Relaxed surfaces of AlZnAsS (R3m)

Miller indices refer to the conventional cell with roughly a = 3.9 Å, c = 18.8 Å. A slab's termination, or an adsorbate's site, needn't be the most stable one. Unless it was free, the lattice is the bulk crystal's, which may come from another functional.

A (11-20) slab (5 Al, 5 As, 5 S and 5 Zn atoms), relaxed in r2SCAN:
20
Lattice="6.7489 0 0 -2.2914 6.4142 0 0 0 21.8049" pbc="T T F"
As 4.532 3.926 6.655
S 2.096 0.812 7.018
Al -2.122 6.175 7.401
Zn 2.455 3.079 7.474
Al 5.492 3.298 8.815
Zn 3.204 0.008 8.933
As 5.459 0.864 8.924
S 0.937 4.034 8.98
Al 6.627 0.053 10.902
S 2.06 0.82 10.902
Zn 2.107 3.236 10.902
As 4.406 4.032 10.902
S 0.937 4.034 12.825
Zn 3.204 0.008 12.872
As 5.459 0.864 12.881
Al 5.492 3.298 12.99
Zn 2.455 3.079 14.331
Al -2.122 6.175 14.404
S 2.096 0.812 14.787
As 4.532 3.926 15.15

A (11-20) slab with CO added as an adsorbate (5 Al, 5 As, 1 C, 1 O, 5 S and 5 Zn atoms), relaxed in r2SCAN with the first 12 atoms held:
22
Lattice="6.7489 0 0 -2.2914 6.4142 0 0 0 21.8049" pbc="T T F"
As 4.532 3.926 5.405
S 2.096 0.812 5.768
Zn 2.455 3.079 6.224
Al -2.122 6.175 6.151
Al 5.492 3.298 7.565
Zn 3.204 0.008 7.683
As 5.459 0.864 7.674
S 0.937 4.034 7.73
Al 6.627 0.053 9.652
S 2.06 0.82 9.652
Zn 2.107 3.236 9.652
As 4.406 4.032 9.652
Zn 3.2 0.018 11.621
As 5.465 0.86 11.621
S 0.937 4.036 11.582
Al 5.489 3.295 11.731
Zn 2.456 3.08 13.08
Al -2.193 6.271 13.304
S 2.115 0.819 13.547
As 4.532 3.932 13.887
C 5.879 0.478 15.066
O 5.321 0.598 16.036

A (11-20) slab with CO added as an adsorbate (5 Al, 5 As, 1 C, 1 O, 5 S and 5 Zn atoms), relaxed in r2SCAN with the first 12 atoms held:
22
Lattice="6.7489 0 0 -2.2914 6.4142 0 0 0 21.8049" pbc="T T F"
As 4.532 3.926 5.405
S 2.096 0.812 5.768
Zn 2.455 3.079 6.224
Al -2.122 6.175 6.151
Al 5.492 3.298 7.565
Zn 3.204 0.008 7.683
As 5.459 0.864 7.674
S 0.937 4.034 7.73
Al 6.627 0.053 9.652
S 2.06 0.82 9.652
Zn 2.107 3.236 9.652
As 4.406 4.032 9.652
Zn 3.208 0.013 11.61
As 5.467 0.862 11.64
S 0.942 4.033 11.564
Al 5.494 3.298 11.727
Al -2.104 6.175 13.158
Zn 2.301 3.157 13.283
S 2.114 0.804 13.541
As 4.53 3.926 13.886
C 1.226 3.817 15.066
O 1.058 4.197 16.112
